Relaxed structures: Pm-3m Ba3SnO(100) on P-6m2 MoP(0001)

3 cells of Ba3SnO(100) on 10 of MoP(0001), with [010] along [1-100]; the film is strained by +2.9% and −1.0% in the plane and −0.4% along its normal. The learned potential PET-MAD placed the film on the substrate, for up to three pairs of terminations. DFT then relaxed up to 6 Å on each side of the interface, with the rest of the substrate held and the rest of the film rigid, and the same atoms of each slab alone.

The interface (27 Ba, 40 Mo, 9 O, 40 P and 9 Sn atoms), relaxed in r2SCAN+rVV10:
125
Lattice="0 5.5932 0 -16.1461 0 0 0 0 40.32" pbc="T T F"
P -12.916 1.862 6.664
P -9.687 1.862 6.664
P -6.458 1.862 6.664
P -3.228 1.862 6.664
P 0.001 1.862 6.664
P -14.531 4.659 6.664
P -11.302 4.659 6.664
P -8.072 4.659 6.664
P -4.843 4.659 6.664
P -1.614 4.659 6.664
Mo -14.532 2.793 8.255
Mo -11.303 2.793 8.255
Mo -8.073 2.793 8.255
Mo -4.844 2.793 8.255
Mo -1.615 2.793 8.255
Mo -12.917 5.59 8.255
Mo -9.688 5.59 8.255
Mo -6.459 5.59 8.255
Mo -3.23 5.59 8.255
Mo 0 5.59 8.255
P -12.917 1.864 9.843
P -9.687 1.864 9.843
P -6.458 1.864 9.843
P -3.229 1.864 9.843
P 0 1.864 9.843
P -14.531 4.661 9.843
P -11.302 4.661 9.843
P -8.073 4.661 9.843
P -4.844 4.661 9.843
P -1.615 4.661 9.843
Mo -12.917 0 11.439
Mo -9.688 0 11.439
Mo -6.458 0 11.439
Mo -3.229 0 11.439
Mo 0 0 11.439
Mo -14.531 2.797 11.439
Mo -11.302 2.797 11.439
Mo -8.073 2.797 11.439
Mo -4.844 2.797 11.439
Mo -1.615 2.797 11.439
P -12.914 1.874 13.025
P -9.688 1.856 13.019
P -6.461 1.875 13.025
P -14.546 4.669 13.035
P -11.293 4.659 13.02
P -8.082 4.659 13.02
P -4.83 4.669 13.036
P -3.206 1.864 13.054
P -0.024 1.864 13.054
P -1.615 4.653 13.062
Mo -9.687 0.008 14.609
Mo -3.21 0.018 14.642
Mo -0.019 0.018 14.642
Mo -14.548 2.788 14.605
Mo -11.265 2.795 14.601
Mo -8.11 2.795 14.601
Mo -4.827 2.788 14.605
Mo -12.893 5.587 14.579
Mo -6.482 5.587 14.579
Mo -1.615 2.807 14.69
P -12.88 1.873 16.147
P -6.495 1.873 16.147
P -14.511 4.634 16.19
P -11.247 4.648 16.244
P -8.128 4.648 16.244
P -4.863 4.634 16.191
P -9.687 1.851 16.366
P -3.226 1.882 16.403
P -0.003 1.883 16.402
P -1.615 4.744 16.374
Mo -12.899 0.04 17.575
Mo -6.477 0.04 17.575
Mo -14.37 2.835 17.726
Mo -5.004 2.836 17.727
Mo -11.399 2.855 17.738
Mo -7.976 2.855 17.737
Mo -15.959 5.499 17.748
Mo -9.688 5.504 17.788
Mo -3.416 5.499 17.75
Mo -1.615 3.003 17.877
Sn -9.687 3.501 20.002
Ba -12.65 0.353 20.118
Ba -6.724 0.352 20.117
Sn -15.56 3.629 20.084
Sn -3.813 3.628 20.085
Ba -1.612 0.755 20.296
Ba -9.686 0.635 22.535
Ba -12.372 3.376 22.748
Ba -6.999 3.376 22.748
Ba -15.102 0.647 22.822
O -12.396 0.635 22.763
O -6.976 0.634 22.763
Ba -4.269 0.648 22.817
Ba -1.613 3.464 22.936
O -1.613 0.679 22.975
Ba -12.377 0.62 25.499
Ba -6.995 0.62 25.499
Ba -1.613 0.62 25.499
Sn -15.068 3.416 25.499
Sn -9.686 3.416 25.499
Sn -4.304 3.416 25.499
Ba -15.068 0.62 28.207
O -12.377 0.62 28.207
Ba -9.686 0.62 28.207
O -6.995 0.62 28.207
Ba -4.304 0.62 28.207
O -1.613 0.62 28.207
Ba -12.377 3.416 28.207
Ba -6.995 3.416 28.207
Ba -1.613 3.416 28.207
Ba -12.382 0.613 30.924
Ba -7 0.613 30.924
Ba -1.618 0.613 30.924
Sn -15.072 3.415 31.115
Sn -9.69 3.415 31.115
Sn -4.308 3.415 31.115
O -12.382 0.617 33.467
O -7 0.617 33.467
O -1.618 0.617 33.467
Ba -12.382 3.409 33.595
Ba -7 3.409 33.595
Ba -1.618 3.409 33.595
Ba -15.077 0.616 33.676
Ba -9.695 0.616 33.676
Ba -4.313 0.616 33.676

The strained slab of Pm-3m Ba3SnO(100) alone (27 Ba, 9 O and 9 Sn atoms), relaxed in r2SCAN+rVV10:
45
Lattice="0 5.5932 0 -16.1461 0 0 0 0 26.88" pbc="T T F"
Ba -12.375 0.656 6.622
Ba -6.994 0.656 6.622
Ba -1.611 0.656 6.623
Sn -15.066 3.454 7.127
Sn -9.685 3.454 7.127
Sn -4.303 3.454 7.127
O -12.375 0.656 9.342
O -6.993 0.654 9.341
O -1.611 0.655 9.341
Ba -15.066 0.658 9.408
Ba -9.684 0.658 9.409
Ba -4.302 0.658 9.408
Ba -12.376 3.453 9.419
Ba -6.994 3.455 9.418
Ba -1.611 3.454 9.419
Ba -12.373 0.655 12.133
Ba -6.991 0.655 12.133
Ba -1.609 0.655 12.133
Sn -15.064 3.451 12.133
Sn -9.682 3.451 12.133
Sn -4.3 3.451 12.133
Ba -15.064 0.655 14.841
O -12.373 0.655 14.841
Ba -9.682 0.655 14.841
O -6.991 0.655 14.841
Ba -4.3 0.655 14.841
O -1.609 0.655 14.841
Ba -12.373 3.451 14.841
Ba -6.991 3.451 14.841
Ba -1.609 3.451 14.841
Ba -12.379 0.648 17.558
Ba -6.997 0.648 17.558
Ba -1.614 0.648 17.558
Sn -15.068 3.45 17.748
Sn -9.686 3.45 17.748
Sn -4.304 3.45 17.748
O -12.379 0.651 20.1
O -6.996 0.651 20.1
O -1.614 0.651 20.1
Ba -12.378 3.444 20.229
Ba -6.996 3.444 20.229
Ba -1.614 3.444 20.229
Ba -15.073 0.651 20.309
Ba -9.691 0.651 20.309
Ba -4.309 0.651 20.309

The interface (27 Ba, 40 Mo, 9 O, 40 P and 9 Sn atoms), relaxed in r2SCAN+rVV10:
125
Lattice="0 5.5932 0 -16.1461 0 0 0 0 40.96" pbc="T T F"
Mo -12.915 0.001 6.67
Mo -9.686 0.001 6.67
Mo -6.457 0.001 6.67
Mo -3.228 0.001 6.67
Mo 0.002 0.001 6.67
Mo -14.53 2.797 6.67
Mo -11.301 2.797 6.67
Mo -8.072 2.797 6.67
Mo -4.842 2.797 6.67
Mo -1.613 2.797 6.67
P -12.916 1.867 8.098
P -9.687 1.867 8.098
P -6.458 1.867 8.098
P -3.228 1.867 8.098
P 0.001 1.867 8.098
P -14.531 4.663 8.098
P -11.302 4.663 8.098
P -8.072 4.663 8.098
P -4.843 4.663 8.098
P -1.614 4.663 8.098
Mo -12.917 0 9.764
Mo -9.688 0 9.764
Mo -6.458 0 9.764
Mo -3.229 0 9.764
Mo 0 0 9.764
Mo -14.531 2.797 9.764
Mo -11.302 2.797 9.764
Mo -8.073 2.797 9.764
Mo -4.844 2.797 9.764
Mo -1.615 2.797 9.764
P -12.917 1.864 11.344
P -9.688 1.864 11.344
P -6.458 1.864 11.344
P -3.229 1.864 11.344
P 0 1.864 11.344
P -14.531 4.661 11.344
P -11.302 4.661 11.344
P -8.073 4.661 11.344
P -4.844 4.661 11.344
P -1.615 4.661 11.344
Mo -9.684 0.003 12.948
Mo -0.004 0 12.945
Mo -14.536 2.796 12.937
Mo -11.294 2.797 12.941
Mo -8.076 2.799 12.946
Mo -4.842 2.792 12.938
Mo -1.613 2.8 12.944
Mo -12.914 5.587 12.938
Mo -6.463 5.586 12.944
Mo -3.223 5.588 12.945
P -6.465 1.848 14.515
P -3.216 1.85 14.519
P -12.914 1.854 14.503
P -9.681 1.873 14.541
P -0.01 1.864 14.528
P -14.535 4.661 14.519
P -11.292 4.662 14.531
P -8.08 4.667 14.55
P -4.841 4.658 14.52
P -1.608 4.671 14.551
Mo -16.121 0.017 16.146
Mo -14.527 2.788 16.089
Mo -11.316 2.795 16.114
Mo -8.053 2.803 16.135
Mo -4.839 2.777 16.075
Mo -1.62 2.807 16.13
Mo -12.916 5.579 16.109
Mo -6.449 5.579 16.137
Mo -3.239 5.588 16.147
Mo -9.699 0.027 16.151
P -12.948 1.817 17.698
P -6.393 1.848 17.711
P -16.137 1.949 17.732
P -3.26 1.891 17.717
P -9.688 1.972 17.744
P -4.855 4.529 17.725
P -14.49 4.588 17.717
P -11.32 4.639 17.72
P -8.096 4.688 17.73
P -1.583 4.703 17.725
Ba -9.965 0.304 20.335
Ba -15.4 0.391 20.349
Ba -4.632 0.54 20.326
Ba -7.353 3.149 20.396
Ba -1.916 3.116 20.395
Ba -12.668 3.315 20.415
O -12.707 0.266 20.927
O -7.334 0.565 20.92
O -1.944 0.577 20.924
Ba -7.298 0.396 23.3
Ba -1.94 0.377 23.298
Ba -12.686 0.478 23.296
Sn -15.386 3.219 23.426
Sn -9.997 3.215 23.431
Sn -4.625 3.225 23.432
Ba -15.386 0.427 26.091
O -12.695 0.427 26.091
Ba -10.004 0.427 26.091
O -7.313 0.427 26.091
Ba -4.622 0.427 26.091
O -1.931 0.427 26.091
Ba -12.695 3.224 26.091
Ba -7.313 3.224 26.091
Ba -1.931 3.224 26.091
Ba -12.695 0.427 28.799
Ba -7.313 0.427 28.799
Ba -1.931 0.427 28.799
Sn -15.386 3.224 28.799
Sn -10.004 3.224 28.799
Sn -4.622 3.224 28.799
Ba -15.389 0.431 31.489
Ba -10.007 0.431 31.489
Ba -4.625 0.431 31.489
Ba -12.698 3.231 31.477
Ba -7.316 3.231 31.477
Ba -1.934 3.231 31.477
O -12.701 0.424 31.633
O -7.319 0.424 31.633
O -1.937 0.424 31.633
Sn -15.389 3.228 33.871
Sn -10.007 3.228 33.871
Sn -4.625 3.228 33.871
Ba -12.7 0.426 34.341
Ba -7.318 0.426 34.341
Ba -1.936 0.426 34.341

The strained slab of Pm-3m Ba3SnO(100) alone (27 Ba, 9 O and 9 Sn atoms), relaxed in r2SCAN+rVV10:
45
Lattice="0 5.5932 0 -16.1461 0 0 0 0 26.88" pbc="T T F"
Ba -15.358 0.42 6.438
Ba -9.981 0.421 6.446
Ba -4.595 0.422 6.446
Ba -12.669 3.245 6.714
Ba -1.901 3.16 6.711
Ba -7.291 3.272 6.706
O -7.289 0.339 6.786
O -12.669 0.38 6.785
O -1.905 0.514 6.789
Sn -15.359 3.219 9.241
Sn -9.979 3.224 9.241
Sn -4.595 3.221 9.239
Ba -12.672 0.432 9.342
Ba -7.287 0.443 9.342
Ba -1.904 0.401 9.343
Ba -15.359 0.426 12.06
O -12.668 0.426 12.06
Ba -9.977 0.426 12.06
O -7.286 0.426 12.06
Ba -4.596 0.426 12.06
O -1.905 0.426 12.06
Ba -12.668 3.223 12.06
Ba -7.286 3.223 12.06
Ba -1.905 3.223 12.06
Ba -12.668 0.426 14.768
Ba -7.286 0.426 14.768
Ba -1.905 0.426 14.768
Sn -15.359 3.223 14.768
Sn -9.977 3.223 14.768
Sn -4.596 3.223 14.768
Ba -12.672 3.23 17.447
Ba -7.29 3.23 17.447
Ba -1.908 3.23 17.447
Ba -15.363 0.43 17.458
Ba -9.981 0.43 17.458
Ba -4.599 0.43 17.458
O -12.675 0.423 17.602
O -7.293 0.423 17.602
O -1.911 0.423 17.602
Sn -15.363 3.227 19.84
Sn -9.981 3.227 19.84
Sn -4.599 3.227 19.84
Ba -12.674 0.425 20.31
Ba -7.292 0.425 20.31
Ba -1.91 0.425 20.31

The interface (27 Ba, 40 Mo, 9 O, 40 P and 9 Sn atoms), relaxed in r2SCAN+rVV10:
125
Lattice="0 5.5932 0 -16.1461 0 0 0 0 40.32" pbc="T T F"
Mo -12.915 0.001 6.659
Mo -9.686 0.001 6.659
Mo -6.457 0.001 6.659
Mo -3.228 0.001 6.659
Mo 0.002 0.001 6.659
Mo -14.53 2.797 6.659
Mo -11.301 2.797 6.659
Mo -8.072 2.797 6.659
Mo -4.842 2.797 6.659
Mo -1.613 2.797 6.659
P -12.916 1.867 8.087
P -9.687 1.867 8.087
P -6.458 1.867 8.087
P -3.228 1.867 8.087
P 0.001 1.867 8.087
P -14.531 4.663 8.087
P -11.302 4.663 8.087
P -8.072 4.663 8.087
P -4.843 4.663 8.087
P -1.614 4.663 8.087
Mo -12.917 0 9.754
Mo -9.688 0 9.754
Mo -6.458 0 9.754
Mo -3.229 0 9.754
Mo 0 0 9.754
Mo -14.531 2.797 9.754
Mo -11.302 2.797 9.754
Mo -8.073 2.797 9.754
Mo -4.844 2.797 9.754
Mo -1.615 2.797 9.754
P -12.917 1.864 11.333
P -9.688 1.864 11.333
P -6.458 1.864 11.333
P -3.229 1.864 11.333
P 0 1.864 11.333
P -14.531 4.661 11.333
P -11.302 4.661 11.333
P -8.073 4.661 11.333
P -4.844 4.661 11.333
P -1.615 4.661 11.333
Mo -14.529 2.801 12.932
Mo -11.3 2.804 12.938
Mo -8.075 2.804 12.938
Mo -4.845 2.801 12.932
Mo -1.614 2.804 12.921
Mo -16.14 5.587 12.926
Mo -12.915 5.589 12.935
Mo -9.687 5.591 12.94
Mo -6.46 5.59 12.935
Mo -3.234 5.587 12.926
P -16.137 1.849 14.49
P -9.687 1.85 14.53
P -3.236 1.849 14.491
P -12.925 1.852 14.506
P -6.449 1.853 14.507
P -14.529 4.66 14.522
P -11.299 4.689 14.54
P -8.075 4.689 14.541
P -4.845 4.662 14.523
P -1.614 4.69 14.503
Mo -1.613 2.814 16.03
Mo -14.537 2.788 16.118
Mo -11.326 2.814 16.079
Mo -8.047 2.813 16.081
Mo -4.836 2.789 16.117
Mo -12.932 5.588 16.139
Mo -6.442 5.589 16.14
Mo -3.22 5.586 16.129
Mo -0.006 5.586 16.128
Mo -9.687 5.589 16.189
P -3.108 1.925 17.621
P -0.119 1.922 17.622
P -9.689 1.995 17.603
P -12.873 1.925 17.688
P -6.496 1.929 17.691
P -14.542 4.59 17.698
P -11.395 4.585 17.748
P -7.978 4.584 17.746
P -4.832 4.588 17.696
P -1.611 4.594 17.716
Ba -14.777 1.025 19.928
Ba -4.57 1.007 19.931
Ba -9.664 0.569 20.082
Sn -12.177 3.687 20.286
Sn -7.164 3.665 20.273
Sn -1.601 3.99 20.271
Ba -1.593 1.131 22.613
Ba -15.052 3.858 22.729
Ba -4.277 3.855 22.734
O -15.018 1.074 22.826
Ba -12.345 1.057 22.809
Ba -6.986 1.058 22.819
O -4.318 1.068 22.827
O -9.666 0.949 22.915
Ba -9.665 3.762 22.853
Ba -15.048 1.027 25.477
Ba -9.666 1.027 25.477
Ba -4.284 1.027 25.477
Sn -12.357 3.824 25.477
Sn -6.975 3.824 25.477
Sn -1.593 3.824 25.477
O -15.048 1.027 28.185
Ba -12.357 1.027 28.185
O -9.666 1.027 28.185
Ba -6.975 1.027 28.185
O -4.284 1.027 28.185
Ba -1.593 1.027 28.185
Ba -15.048 3.824 28.185
Ba -9.666 3.824 28.185
Ba -4.284 3.824 28.185
Ba -15.053 1.02 30.901
Ba -9.671 1.02 30.901
Ba -4.29 1.02 30.901
Sn -12.361 3.822 31.092
Sn -6.979 3.822 31.092
Sn -1.597 3.822 31.092
O -15.053 1.024 33.444
O -9.671 1.024 33.444
O -4.29 1.024 33.444
Ba -15.053 3.816 33.572
Ba -9.671 3.816 33.572
Ba -4.289 3.816 33.572
Ba -12.366 1.023 33.653
Ba -6.984 1.023 33.653
Ba -1.602 1.023 33.653
